Relaxed point defects in SrLaInS3Se (Pnma)

Each is one defect in a periodic cell, named by the atoms that it adds and removes. Nearby atoms may have rearranged, and its site needn't be the most stable one. Unless it was free, the lattice is the bulk crystal's, which may come from another functional.

La in place of one Se atom (In12La13S36Se11Sr12, charge +5), loosely relaxed in r2SCAN+rVV10:
84
Lattice="11.5768 0 0 0 12.2832 0 0 0 14.667" pbc="T T T"
Se 1.593 3.1 0.146
Se 1.626 11.273 0.107
Se 1.593 7.168 0.162
S 5.026 11.233 1.321
La 7.127 1.083 1.414
S 5.063 3.04 1.403
S 5.058 7.189 1.355
La 7.164 9.121 1.355
La 7.038 5.115 1.503
In 10.876 11.238 1.635
In 10.871 3.139 1.676
In 11.005 7.137 1.772
Sr 2.945 1.084 2.204
Sr 2.884 9.135 2.215
Sr 3.057 5.14 2.337
S 8.671 7.133 2.748
S 8.576 3.065 2.848
S 8.484 11.255 2.792
S 0.032 1.017 3.003
S 0.126 5.07 3.185
S 0.076 9.279 3.154
In 5.408 11.097 3.778
S 6.142 8.896 4.178
S 5.935 1.076 4.335
S 5.973 5.23 4.307
S 2.858 3.083 4.543
S 2.773 7.177 4.541
S 2.996 11.302 4.601
Sr 8.948 5.157 4.948
Sr 9.045 9.196 4.9
Sr 8.844 0.958 5.027
La 1.122 1.08 5.602
In 5.038 3.448 5.714
In 5.002 7.169 5.776
La 1.24 5.122 5.934
La 1.316 9.241 5.929
S 10.871 7.185 6.057
S 10.905 11.319 6.122
S 10.708 3.026 6.201
La 4.951 12.002 6.935
Se 7.656 10.862 7.125
Se 6.941 2.418 7.297
Se 7.37 6.966 7.262
Se 4.058 9.14 7.537
Se 4.023 5.147 7.565
S 2.664 1.038 7.924
S 0.62 5.141 8.72
S 0.609 9.231 8.694
La 10.21 7.196 8.827
La 10.109 11.149 8.849
In 6.49 9.154 8.94
La 10.182 3.206 8.964
In 6.294 5.345 9.165
In 6.507 1.336 9.712
Sr 2.604 3.216 9.834
Sr 2.584 7.219 9.759
Sr 2.392 11.22 9.905
S 5.398 11.448 10.001
S 8.651 5.116 10.182
S 8.868 1.046 10.309
S 8.678 9.226 10.26
S 5.575 7.325 10.497
S 5.51 3.352 10.584
S 11.48 3.047 11.529
S 11.437 11.349 11.531
S 11.401 7.2 11.585
S 2.948 1.089 11.91
S 2.955 9.226 11.93
S 2.927 5.205 11.958
Sr 8.471 7.177 12.406
Sr 8.545 3.141 12.503
Sr 8.592 11.275 12.501
In 0.592 5.157 12.977
In 0.612 9.239 12.964
In 0.645 1.055 13.055
La 4.475 11.316 13.13
S 6.468 1.053 13.277
La 4.429 3.141 13.315
La 4.495 7.202 13.262
S 6.473 9.315 13.285
S 6.491 5.151 13.409
Se 9.889 1.049 14.545
Se 9.944 9.247 14.546
Se 9.935 5.121 14.552

La in place of one Se atom (In12La13S36Se11Sr12, charge -1), loosely relaxed in r2SCAN+rVV10:
84
Lattice="11.5768 0 0 0 12.2832 0 0 0 14.667" pbc="T T T"
Se 1.653 11.258 0.137
Se 1.661 3.057 0.16
Se 1.625 7.171 0.183
S 5.058 3.061 1.307
S 5.022 7.133 1.279
S 5.067 11.202 1.325
La 7.102 1.017 1.445
La 7.108 9.167 1.384
La 7.003 5.098 1.584
In 10.93 3.115 1.665
In 10.991 7.135 1.74
In 10.894 11.234 1.674
Sr 3.072 5.106 2.35
Sr 3.052 9.198 2.315
Sr 3.131 1.031 2.352
S 8.668 7.143 2.743
S 8.634 3.066 2.793
S 8.563 11.231 2.821
S 0.097 1.006 2.97
S 0.127 5.112 3.121
S 0.128 9.236 3.107
S 5.957 1.133 4.035
S 6.049 8.707 3.978
S 2.668 3.104 4.428
S 5.858 4.966 4.378
S 2.776 7.185 4.497
S 2.836 11.33 4.629
In 5.576 10.963 4.763
Sr 8.898 5.136 4.982
Sr 8.927 9.181 4.972
Sr 8.76 1.054 5.056
La 1.139 1.062 5.633
In 5.058 6.997 5.709
La 1.297 5.125 5.878
La 1.295 9.256 5.885
In 4.915 2.902 5.992
S 10.828 3.084 6.005
S 10.853 7.172 6.021
S 10.826 11.281 5.983
Se 7.621 11.152 7.175
Se 7.756 3.472 7.313
Se 7.391 7.29 7.251
La 4.681 12.037 7.375
Se 3.992 9.092 7.492
Se 4.012 5.279 7.606
S 1.114 0.993 8.479
S 0.697 5.155 8.693
S 0.612 9.203 8.673
La 10.366 3.091 8.841
La 10.219 7.164 8.809
La 10.235 11.286 8.774
In 6.546 1.532 9.026
In 6.496 5.241 9.025
In 6.406 9.181 9.068
Sr 2.739 3.167 9.734
Sr 2.651 7.199 9.71
Sr 2.343 11.124 10.026
S 8.833 1.064 10.189
S 8.823 5.146 10.247
S 8.739 9.258 10.187
S 5.336 11.179 10.218
S 5.664 7.179 10.482
S 5.663 3.385 10.594
S 11.497 3.062 11.584
S 11.434 7.203 11.601
S 11.425 11.288 11.615
S 2.977 1.056 11.901
S 2.933 5.154 11.925
S 2.932 9.146 12.001
Sr 8.506 3.102 12.366
Sr 8.506 7.179 12.366
Sr 8.523 11.297 12.354
In 0.606 5.137 12.985
In 0.654 1.056 13.051
In 0.606 9.203 13.057
La 4.519 3.103 13.221
La 4.545 7.144 13.203
La 4.513 11.263 13.167
S 6.487 1.014 13.289
S 6.505 9.251 13.27
S 6.567 5.146 13.458
Se 9.888 1.024 14.507
Se 9.949 5.102 14.528
Se 9.893 9.259 14.535

La in place of one Se atom (In12La13S36Se11Sr12, charge +2, atomic moments summing to 0.6 μB), relaxed in r2SCAN+rVV10:
84
Lattice="11.5768 0 0 0 12.2832 0 0 0 14.667" pbc="T T T"
Se 1.607 3.079 0.148
Se 1.62 11.256 0.123
Se 1.576 7.158 0.205
S 5.048 7.178 1.324
La 7.14 1.084 1.417
S 5.067 3.015 1.41
La 7.136 9.132 1.395
S 5.041 11.277 1.366
La 7.04 5.102 1.534
In 10.86 11.219 1.64
In 10.86 3.124 1.663
In 11.005 7.112 1.796
Sr 2.937 1.073 2.193
Sr 2.943 9.151 2.275
Sr 3.061 5.126 2.354
S 8.672 7.146 2.75
S 8.567 3.048 2.881
S 8.451 11.286 2.878
S 0.014 1.003 2.964
S 0.061 9.263 3.149
S 0.113 5.054 3.172
In 5.591 11.187 3.868
S 6.052 8.853 4.131
S 5.943 5.326 4.25
S 2.827 3.083 4.501
S 2.748 7.169 4.528
S 2.999 11.261 4.547
S 5.888 1.195 4.745
Sr 8.95 5.145 4.985
Sr 8.952 9.181 4.988
Sr 8.822 1.028 5.162
La 1.176 1.034 5.545
In 5.15 3.466 5.696
In 4.994 7.171 5.803
La 1.29 5.083 5.927
La 1.288 9.235 5.923
S 10.868 7.158 6.047
S 10.872 3 6.133
S 10.879 11.305 6.086
La 4.81 11.844 7.023
Se 7.616 10.976 7.163
Se 7.641 3.492 7.255
Se 7.337 7.236 7.321
Se 4.05 5.109 7.539
Se 3.945 9.021 7.567
S 2.431 0.888 8.003
S 0.675 5.123 8.722
S 0.588 9.198 8.703
La 10.213 7.16 8.827
La 10.101 11.168 8.828
La 10.189 3.178 8.885
In 6.408 1.437 8.982
In 6.474 5.224 9.103
In 6.419 9.141 9.14
Sr 2.734 3.155 9.781
Sr 2.585 7.16 9.781
Sr 2.392 11.11 9.976
S 8.761 1.048 10.12
S 5.376 11.185 10.212
S 8.783 5.166 10.292
S 8.726 9.2 10.278
S 5.582 7.153 10.508
S 5.658 3.306 10.599
S 11.464 3.013 11.54
S 11.405 7.182 11.622
S 11.412 11.326 11.562
S 2.959 1.049 11.916
S 2.909 5.136 11.973
S 2.905 9.139 12.008
Sr 8.46 3.074 12.368
Sr 8.485 7.164 12.433
Sr 8.504 11.304 12.38
In 0.64 1.046 13.044
In 0.566 5.104 12.968
In 0.574 9.216 13.018
La 4.514 11.254 13.08
La 4.502 7.14 13.246
S 6.471 1.012 13.337
La 4.487 3.093 13.265
S 6.479 9.248 13.323
S 6.51 5.121 13.451
Se 9.852 1.041 14.519
Se 9.883 9.289 14.54
Se 9.915 5.073 14.551

La in place of one Se atom (In12La13S36Se11Sr12, charge +4, atomic moments summing to 0.6 μB), relaxed in r2SCAN+rVV10:
84
Lattice="11.5768 0 0 0 12.2832 0 0 0 14.667" pbc="T T T"
Se 1.591 3.096 0.144
Se 1.632 11.263 0.118
Se 1.597 7.186 0.163
S 5.045 7.184 1.292
La 7.11 1.097 1.431
S 5.052 3.042 1.418
La 7.147 9.122 1.359
S 5.041 11.26 1.389
La 7.035 5.117 1.496
In 10.86 11.23 1.644
In 10.866 3.147 1.684
In 11.007 7.154 1.764
Sr 2.945 1.077 2.228
Sr 3.046 5.152 2.335
Sr 2.932 9.155 2.266
S 8.679 7.136 2.729
S 8.441 11.273 2.844
S 8.564 3.07 2.86
S 0.012 1.011 2.979
S 0.107 5.094 3.163
S 0.069 9.284 3.154
In 5.567 11.094 3.886
S 6.094 8.778 4.1
S 5.957 5.296 4.255
S 5.867 1.181 4.521
S 2.768 3.103 4.487
S 2.744 7.182 4.542
S 2.986 11.297 4.598
Sr 8.985 9.18 4.931
Sr 8.924 5.163 4.963
Sr 8.815 1.003 5.088
La 1.115 1.072 5.571
In 5.056 3.44 5.606
In 4.986 7.16 5.782
La 1.24 5.114 5.919
La 1.297 9.262 5.917
S 10.863 7.188 6.05
S 10.868 11.322 6.113
S 10.74 3.043 6.166
La 4.873 12.016 6.905
Se 7.617 10.938 7.128
Se 7.385 7.023 7.245
Se 7.222 2.737 7.425
Se 4.036 5.118 7.525
Se 4.049 9.135 7.53
S 2.563 1.009 7.941
S 0.623 5.126 8.716
S 0.605 9.227 8.697
La 10.214 7.178 8.824
La 10.108 11.148 8.845
La 10.148 3.186 8.92
In 6.468 9.154 8.952
In 6.37 5.219 9.074
In 6.605 1.333 9.614
Sr 2.597 7.198 9.741
Sr 2.611 3.193 9.825
Sr 2.397 11.208 9.919
S 5.409 11.479 9.982
S 8.686 5.124 10.218
S 8.674 9.224 10.25
S 8.923 1.018 10.366
S 5.597 7.24 10.438
S 5.528 3.287 10.586
S 11.478 3.038 11.525
S 11.405 7.202 11.59
S 11.444 11.317 11.55
S 2.948 1.071 11.927
S 2.976 9.22 11.922
S 2.926 5.179 11.954
Sr 8.471 7.171 12.402
Sr 8.538 3.125 12.502
Sr 8.588 11.263 12.51
In 0.587 5.143 12.969
In 0.632 9.221 12.987
In 0.635 1.053 13.051
La 4.512 7.187 13.208
La 4.468 11.307 13.178
S 6.467 1.03 13.311
La 4.44 3.12 13.316
S 6.47 9.311 13.278
S 6.493 5.131 13.397
Se 9.931 5.107 14.541
Se 9.926 9.252 14.55
Se 9.876 1.038 14.551

La in place of one Sr atom (In12La13S36Se12Sr11, charge +1), relaxed in r2SCAN+rVV10:
84
Lattice="11.5768 0 0 0 12.2832 0 0 0 14.667" pbc="T T T"
Se 1.65 7.156 0.111
Se 1.727 3 0.188
Se 1.712 11.3 0.177
S 5.05 3.028 1.347
S 5.074 7.166 1.324
S 5.047 11.303 1.344
La 7.126 1.023 1.457
La 7.073 5.108 1.497
La 7.074 9.222 1.497
In 10.947 3.074 1.678
In 10.929 7.162 1.685
In 10.941 11.249 1.685
La 3.112 1.023 2.343
Sr 3.065 5.138 2.312
Sr 3.069 9.191 2.313
S 8.627 3.055 2.83
S 8.599 7.166 2.809
S 8.622 11.274 2.835
S 0.204 1.021 3.073
S 0.116 5.116 3.09
S 0.119 9.208 3.091
S 5.841 1.025 4.185
S 5.897 5.111 4.232
S 5.893 9.221 4.229
S 2.801 3.039 4.471
S 2.812 7.167 4.516
S 2.801 11.291 4.471
Sr 8.865 5.119 5.014
Sr 8.86 9.21 5.017
Sr 8.825 1.024 5.05
In 5.139 3.075 5.65
In 5.136 7.165 5.642
In 5.139 11.259 5.648
La 1.272 5.117 5.848
La 1.272 9.216 5.848
La 1.262 1.023 5.895
S 10.851 3.061 6.005
S 10.859 7.166 5.997
S 10.85 11.27 6.002
Se 7.434 3.064 7.199
Se 7.427 7.166 7.201
Se 7.434 11.272 7.199
Se 4.122 1.023 7.429
Se 4.118 5.105 7.436
Se 4.118 9.223 7.436
S 0.716 9.212 8.647
S 0.716 1.023 8.684
S 0.712 5.119 8.653
La 10.291 3.066 8.814
La 10.279 7.171 8.79
La 10.291 11.256 8.81
In 6.428 1.025 9.019
In 6.422 5.119 9.017
In 6.42 9.212 9.015
Sr 2.706 3.075 9.658
Sr 2.697 7.168 9.656
Sr 2.703 11.255 9.655
S 8.749 5.119 10.142
S 8.744 9.215 10.142
S 8.754 1.02 10.153
S 5.661 3.071 10.419
S 5.653 7.165 10.419
S 5.659 11.261 10.415
S 11.436 7.171 11.538
S 11.467 3.08 11.598
S 11.464 11.259 11.598
S 2.969 1.021 11.848
S 2.952 5.116 11.862
S 2.957 9.216 11.86
Sr 8.499 3.074 12.338
Sr 8.492 7.168 12.335
Sr 8.495 11.256 12.34
In 0.622 5.158 12.948
In 0.653 1.026 12.983
In 0.63 9.188 12.957
La 4.5 3.07 13.18
La 4.506 7.165 13.186
La 4.503 11.262 13.179
S 6.518 1.026 13.337
S 6.511 5.11 13.363
S 6.508 9.222 13.365
Se 9.944 5.108 14.542
Se 9.943 9.224 14.541
Se 9.949 1.02 14.56

In in place of one S atom (In13La12S35Se12Sr12, charge +1), loosely relaxed in r2SCAN+rVV10:
84
Lattice="11.5768 0 0 0 12.2832 0 0 0 14.667" pbc="T T T"
Se 1.635 3.083 0.108
Se 1.63 7.163 0.118
Se 1.638 11.25 0.109
La 7.134 1.026 1.332
S 5.071 7.167 1.251
S 5.088 3.005 1.375
La 7.091 5.115 1.418
La 7.095 9.215 1.418
S 5.091 11.328 1.374
In 10.885 3.077 1.69
In 10.941 7.166 1.67
In 10.89 11.259 1.692
Sr 2.896 1.027 2.166
Sr 3.054 5.127 2.265
Sr 3.059 9.21 2.266
S 8.634 7.165 2.751
S 8.524 11.299 2.849
S 8.522 3.035 2.852
S 0.047 1.027 3.104
S 0.09 5.11 3.077
S 0.096 9.225 3.078
S 5.99 5.386 4.12
S 6.001 8.95 4.123
S 2.774 3.071 4.429
S 2.789 11.277 4.434
S 2.83 7.168 4.482
Sr 9.048 1.026 4.993
Sr 8.919 5.129 4.978
Sr 8.925 9.201 4.975
In 5.433 1.034 5.31
In 5.152 3.65 5.573
In 5.18 10.692 5.582
In 5.11 7.17 5.725
La 1.288 5.114 5.825
La 1.293 9.221 5.823
La 1.341 1.029 5.884
S 10.895 3.074 5.995
S 10.871 7.167 5.981
S 10.898 11.26 5.993
Se 7.547 3.096 7.249
Se 7.464 7.162 7.224
Se 7.552 11.218 7.26
Se 4.123 5.176 7.459
Se 4.133 9.161 7.457
Se 3.984 1.022 7.63
S 0.736 5.125 8.638
S 0.743 9.203 8.636
S 0.7 1.025 8.677
La 10.294 3.074 8.796
La 10.307 7.166 8.781
La 10.301 11.255 8.798
In 6.435 1.024 9.039
In 6.508 5.12 9.056
In 6.514 9.207 9.065
Sr 2.674 3.073 9.686
Sr 2.647 7.163 9.712
Sr 2.674 11.258 9.685
S 8.764 1.021 10.146
S 8.799 5.142 10.185
S 8.808 9.185 10.191
S 5.666 3.094 10.418
S 5.648 7.164 10.395
S 5.664 11.24 10.416
S 11.469 3.066 11.568
S 11.467 7.166 11.567
S 11.469 11.264 11.572
S 2.985 1.022 11.861
S 2.961 5.114 11.866
S 2.961 9.216 11.864
Sr 8.507 3.071 12.309
Sr 8.504 11.258 12.309
Sr 8.523 7.165 12.361
In 0.652 1.025 12.958
In 0.626 5.115 12.969
In 0.628 9.214 12.97
La 4.5 3.075 13.195
La 4.518 7.167 13.152
La 4.503 11.253 13.195
S 6.513 1.024 13.275
S 6.509 5.103 13.311
S 6.51 9.227 13.313
Se 9.911 1.027 14.536
Se 9.9 5.086 14.534
Se 9.904 9.252 14.535

In in place of one S atom (In13La12S35Se12Sr12, charge +3), loosely relaxed in r2SCAN+rVV10:
84
Lattice="11.5768 0 0 0 12.2832 0 0 0 14.667" pbc="T T T"
Se 1.622 3.137 0.073
Se 1.633 7.164 0.136
Se 1.621 11.194 0.075
La 7.221 1.024 1.235
S 5.082 2.934 1.389
S 5.08 7.165 1.37
S 5.082 11.398 1.387
La 7.067 5.104 1.495
La 7.069 9.229 1.495
In 10.883 3.103 1.671
In 10.948 7.166 1.702
In 10.886 11.232 1.675
Sr 2.722 1.025 1.934
Sr 3.075 5.109 2.286
Sr 3.078 9.222 2.29
S 8.541 3.022 2.839
S 8.619 7.167 2.811
S 8.542 11.309 2.837
S 0.048 1.026 3.103
S 0.126 5.09 3.112
S 0.131 9.242 3.111
In 5.246 1.02 4.101
S 5.935 5.13 4.286
S 5.926 9.204 4.281
S 3.051 2.963 4.471
S 2.849 7.163 4.504
S 3.053 11.379 4.466
Sr 9.015 1.026 4.975
Sr 8.921 5.115 4.987
Sr 8.915 9.217 4.992
In 5.17 7.167 5.62
La 1.328 1.027 5.849
La 1.304 5.121 5.845
La 1.302 9.206 5.842
S 10.917 3.068 5.992
In 5.1 3.471 6.024
S 10.892 7.166 5.991
In 5.1 10.861 6.027
S 10.92 11.263 5.993
Se 7.478 3.027 7.114
Se 7.479 11.322 7.108
Se 4.243 1.026 7.312
Se 7.404 7.174 7.264
Se 4.057 5.242 7.575
Se 4.052 9.094 7.576
S 0.782 1.026 8.637
S 0.714 5.123 8.637
S 0.715 9.207 8.635
La 10.323 3.071 8.797
La 10.293 7.167 8.784
La 10.328 11.26 8.798
In 6.484 1.025 9.015
In 6.457 5.181 9.125
In 6.454 9.144 9.13
Sr 2.671 3.095 9.714
Sr 2.668 11.237 9.715
Sr 2.598 7.166 9.79
S 8.786 1.023 10.12
S 8.778 5.116 10.146
S 8.777 9.217 10.146
S 5.652 3.081 10.361
S 5.652 11.25 10.356
S 5.642 7.163 10.513
S 11.476 3.084 11.538
S 11.476 11.247 11.541
S 11.441 7.166 11.569
S 2.99 1.023 11.856
S 2.964 5.116 11.898
S 2.964 9.217 11.897
Sr 8.528 3.086 12.314
Sr 8.528 11.247 12.315
Sr 8.483 7.166 12.359
In 0.646 1.024 12.897
In 0.614 5.137 12.978
In 0.615 9.192 12.978
S 6.528 1.025 13.203
La 4.517 3.072 13.192
La 4.49 7.167 13.248
La 4.518 11.258 13.192
S 6.5 5.097 13.374
S 6.501 9.234 13.375
Se 9.964 1.029 14.506
Se 9.897 5.111 14.568
Se 9.901 9.232 14.567

In in place of one S atom (In13La12S35Se12Sr12, charge +5), relaxed in r2SCAN+rVV10:
84
Lattice="11.5768 0 0 0 12.2832 0 0 0 14.667" pbc="T T T"
Se 1.667 2.966 0.065
Se 1.648 7.16 0.146
Se 1.665 11.349 0.068
S 5.076 7.168 1.311
S 5.08 3.045 1.435
S 5.085 11.286 1.435
La 7.052 1.027 1.512
La 7.085 5.135 1.477
La 7.094 9.197 1.475
In 10.973 7.163 1.727
In 10.904 3.111 1.754
In 10.905 11.219 1.755
Sr 2.981 1.021 2.265
Sr 3.067 5.162 2.322
Sr 3.066 9.172 2.325
S 8.554 3.065 2.827
S 8.635 7.163 2.774
S 8.554 11.271 2.827
S 0.081 1.023 3.08
S 0.136 5.112 3.111
S 0.134 9.215 3.111
S 5.96 5.254 4.19
S 5.96 9.075 4.189
S 2.727 3.067 4.444
S 2.796 7.165 4.54
S 2.734 11.267 4.452
S 5.955 1.027 4.637
Sr 9.068 1.025 4.9
Sr 8.932 9.192 4.95
Sr 8.931 5.137 4.954
In 4.975 3.385 5.417
In 4.981 10.941 5.43
In 5.081 7.163 5.698
La 1.273 1.026 5.894
La 1.248 5.132 5.883
La 1.251 9.199 5.881
S 10.859 3.072 6.048
S 10.84 7.165 6.024
S 10.859 11.259 6.048
In 6.272 1.031 7.248
Se 7.497 3.263 7.238
Se 7.413 7.167 7.217
Se 7.482 11.07 7.231
Se 4.147 5.067 7.441
Se 4.141 9.252 7.447
Se 3.802 1.022 7.765
S 0.667 1.021 8.71
S 0.645 5.149 8.674
S 0.641 9.181 8.672
La 10.277 3.08 8.834
La 10.205 7.163 8.817
La 10.272 11.246 8.832
In 6.439 5.211 9.039
In 6.436 9.121 9.041
Sr 2.553 3.178 9.634
Sr 2.554 11.15 9.633
Sr 2.592 7.165 9.722
S 8.709 5.083 10.222
S 8.707 9.245 10.219
S 8.793 1.023 10.335
S 5.567 7.165 10.432
In 6.378 1.026 10.579
S 5.378 3.197 10.554
S 5.379 11.138 10.553
S 0.022 3.009 11.578
S 11.427 7.165 11.575
S 0.027 11.322 11.579
S 2.954 5.127 11.891
S 2.956 9.203 11.891
Sr 8.51 7.166 12.387
Sr 8.657 3.15 12.501
Sr 8.66 11.18 12.5
In 0.641 5.152 12.993
In 0.644 9.175 12.994
In 0.384 1.022 13.156
La 4.491 7.165 13.219
S 6.377 1.025 13.262
La 4.49 3.229 13.356
S 6.51 5.107 13.371
S 6.51 9.226 13.369
La 4.49 11.105 13.356
Se 9.769 1.024 14.609
Se 9.975 5.093 14.575
Se 9.979 9.237 14.575

In in place of one S atom (In13La12S35Se12Sr12, charge -1), relaxed in r2SCAN+rVV10:
84
Lattice="11.5768 0 0 0 12.2832 0 0 0 14.667" pbc="T T T"
Se 1.6 3.107 0.107
Se 1.61 7.164 0.133
Se 1.602 11.223 0.111
La 7.076 1.026 1.312
S 5.035 3.049 1.3
S 5.034 7.166 1.292
S 5.036 11.281 1.3
La 7.036 5.119 1.49
La 7.037 9.211 1.492
In 10.849 3.081 1.7
In 10.908 7.162 1.698
In 10.851 11.251 1.704
Sr 2.843 1.025 2.107
Sr 3.067 5.107 2.31
Sr 3.067 9.226 2.309
S 8.603 7.165 2.797
S 8.496 3.026 2.861
S 8.496 11.308 2.86
S 0.018 1.026 3.088
S 0.086 5.107 3.079
S 0.087 9.221 3.08
In 5.569 1.002 4.224
S 5.941 5.226 4.198
S 5.952 9.091 4.199
S 2.742 3.025 4.393
S 2.761 11.316 4.396
S 2.794 7.169 4.478
Sr 9.025 1.025 5.037
Sr 8.879 5.117 5.02
Sr 8.885 9.214 5.018
In 5.148 7.159 5.609
In 5.186 3.259 5.785
La 1.314 5.09 5.815
La 1.315 9.245 5.812
In 5.204 11.046 5.8
La 1.382 1.026 5.873
S 10.913 3.066 6.012
S 10.893 7.167 5.988
S 10.916 11.266 6.011
Se 7.482 7.17 7.234
Se 7.647 3.125 7.305
Se 7.658 11.225 7.314
Se 4.159 5.167 7.456
Se 4.16 9.149 7.458
Se 3.982 1.02 7.743
S 0.748 5.135 8.632
S 0.751 9.198 8.632
S 0.694 1.026 8.677
La 10.318 3.075 8.825
La 10.311 7.168 8.786
La 10.323 11.261 8.826
In 6.422 1.023 8.983
In 6.513 5.121 9.051
In 6.514 9.208 9.054
Sr 2.696 3.069 9.678
Sr 2.698 7.166 9.667
Sr 2.694 11.265 9.681
S 8.752 1.025 10.161
S 8.813 5.153 10.204
S 8.814 9.181 10.203
S 5.683 3.104 10.435
S 5.668 7.164 10.42
S 5.682 11.224 10.433
S 11.442 3.085 11.59
S 11.445 7.168 11.589
S 11.441 11.248 11.592
S 2.96 1.023 11.88
S 2.96 5.132 11.861
S 2.959 9.197 11.86
Sr 8.471 3.077 12.306
Sr 8.471 11.255 12.306
Sr 8.497 7.167 12.366
In 0.627 1.025 12.958
In 0.624 5.128 12.983
In 0.625 9.205 12.986
S 6.474 1.022 13.238
La 4.499 3.086 13.172
La 4.51 7.164 13.182
La 4.5 11.24 13.172
S 6.505 5.12 13.347
S 6.505 9.209 13.347
Se 9.898 1.029 14.515
Se 9.882 5.094 14.548
Se 9.882 9.24 14.55

In in place of one S atom (In13La12S35Se12Sr12, charge -3), relaxed in r2SCAN+rVV10:
84
Lattice="11.5768 0 0 0 12.2832 0 0 0 14.667" pbc="T T T"
Se 1.675 7.194 0.111
Se 1.742 3.328 0.241
Se 1.745 11.092 0.224
S 5.094 7.168 1.323
S 5.121 3.074 1.385
S 5.142 11.241 1.402
La 7.109 1.029 1.472
La 7.105 5.124 1.482
La 7.121 9.202 1.491
In 10.993 3.114 1.703
In 10.951 7.168 1.674
In 11.006 11.231 1.692
Sr 3.068 1.021 2.246
Sr 3.12 9.199 2.338
Sr 3.134 5.136 2.356
S 8.644 3.08 2.826
S 8.626 7.16 2.849
S 8.658 11.257 2.815
S 0.157 1.033 3.094
S 0.143 5.159 3.126
S 0.138 9.181 3.127
S 5.958 1.013 4.222
S 5.94 5.114 4.237
S 5.945 9.21 4.236
S 2.832 3.055 4.504
S 2.833 7.168 4.52
S 2.827 11.266 4.499
Sr 8.894 1.023 5.008
Sr 8.878 5.111 5.035
Sr 8.885 9.217 5.03
In 5.165 3.046 5.636
In 5.174 7.161 5.633
In 5.162 11.269 5.628
La 1.283 5.112 5.838
La 1.273 9.213 5.837
La 1.291 1.019 5.865
S 10.865 3.075 6
S 10.854 7.155 6.002
S 10.863 11.256 6.008
Se 7.476 3.036 7.188
Se 7.48 7.187 7.173
Se 7.462 11.266 7.202
Se 4.101 0.993 7.432
Se 4.105 5.124 7.436
Se 4.125 9.161 7.416
S 0.678 5.16 8.613
S 0.685 9.168 8.618
S 0.69 1.03 8.668
La 10.269 3.074 8.825
La 10.239 7.166 8.797
La 10.287 11.258 8.837
In 6.392 5.104 9.028
In 6.417 9.21 9.036
In 6.388 1.007 9.058
Sr 2.721 11.127 9.449
Sr 2.678 3.173 9.479
Sr 2.647 7.159 9.676
S 8.7 5.125 10.13
S 8.723 1.02 10.171
S 8.723 9.205 10.152
S 5.547 3.052 10.416
S 5.599 7.168 10.419
S 5.584 11.238 10.419
S 11.291 3.266 11.515
S 11.36 11.136 11.514
S 11.431 7.177 11.56
In 2.925 0.953 11.742
S 2.964 5.124 11.818
S 2.982 9.181 11.824
Sr 8.528 7.149 12.34
Sr 8.448 3.071 12.354
Sr 8.497 11.251 12.365
In 0.493 1.116 12.955
In 0.654 5.151 12.976
In 0.668 9.22 12.97
La 4.509 7.149 13.171
La 4.49 3.125 13.27
La 4.54 11.122 13.294
S 6.498 0.999 13.366
S 6.546 5.129 13.36
S 6.593 9.153 13.365
Se 9.886 1.024 14.561
Se 9.893 5.122 14.575
Se 9.917 9.196 14.578

In in place of one S atom (In13La12S35Se12Sr12, charge +2, atomic moments summing to 0.6 μB), loosely relaxed in r2SCAN+rVV10:
84
Lattice="11.5768 0 0 0 12.2832 0 0 0 14.667" pbc="T T T"
Se 1.629 3.101 0.096
Se 1.628 7.154 0.128
Se 1.611 11.203 0.072
La 7.151 0.988 1.284
S 5.069 7.159 1.341
S 5.056 11.325 1.317
S 5.076 2.963 1.402
La 7.076 5.116 1.488
La 7.051 9.224 1.478
In 10.872 3.072 1.682
In 10.938 7.163 1.695
In 10.865 11.233 1.671
Sr 2.769 0.975 2.015
Sr 3.055 5.101 2.287
Sr 3.065 9.208 2.284
S 8.617 7.178 2.799
S 8.531 11.293 2.843
S 8.51 3.015 2.85
S 0.03 1.004 3.102
S 0.1 5.082 3.099
S 0.108 9.231 3.096
In 5.269 1.367 4.211
S 5.977 5.285 4.25
S 5.922 9.256 4.262
S 2.946 2.956 4.426
S 2.838 7.16 4.496
S 2.934 11.293 4.469
Sr 9.014 1.027 4.989
Sr 8.94 5.122 4.983
Sr 8.901 9.212 5.001
In 5.161 7.248 5.63
La 1.326 5.093 5.828
La 1.291 9.207 5.834
La 1.343 1.007 5.852
S 10.929 3.059 5.998
In 5.276 3.554 5.96
S 10.898 7.148 5.994
In 5.055 10.957 5.955
S 10.899 11.255 5.996
Se 7.467 11.363 7.096
Se 7.593 3.132 7.263
Se 7.438 7.207 7.258
Se 4.178 0.909 7.381
Se 4.091 9.08 7.534
Se 4.095 5.198 7.552
S 0.768 1.021 8.649
S 0.741 5.125 8.631
S 0.727 9.205 8.637
La 10.342 3.074 8.816
La 10.305 7.165 8.787
La 10.325 11.26 8.795
In 6.473 1.004 9.007
In 6.504 5.14 9.116
In 6.465 9.13 9.112
Sr 2.695 3.077 9.695
Sr 2.695 11.244 9.678
Sr 2.63 7.158 9.759
S 8.781 1.014 10.13
S 8.787 9.215 10.148
S 8.81 5.134 10.19
S 5.66 3.055 10.381
S 5.675 11.221 10.373
S 5.656 7.136 10.49
S 11.463 11.25 11.548
S 11.474 3.072 11.564
S 11.45 7.159 11.575
S 2.984 1.012 11.852
S 2.964 5.103 11.888
S 2.959 9.202 11.876
Sr 8.513 3.072 12.318
Sr 8.511 11.245 12.314
Sr 8.494 7.164 12.363
In 0.642 1.012 12.926
In 0.621 5.121 12.986
In 0.614 9.198 12.97
S 6.512 1.017 13.236
La 4.501 3.056 13.197
La 4.496 7.157 13.223
La 4.514 11.236 13.171
S 6.494 5.084 13.369
S 6.506 9.21 13.351
Se 9.922 1.031 14.517
Se 9.894 5.099 14.569
Se 9.891 9.231 14.555
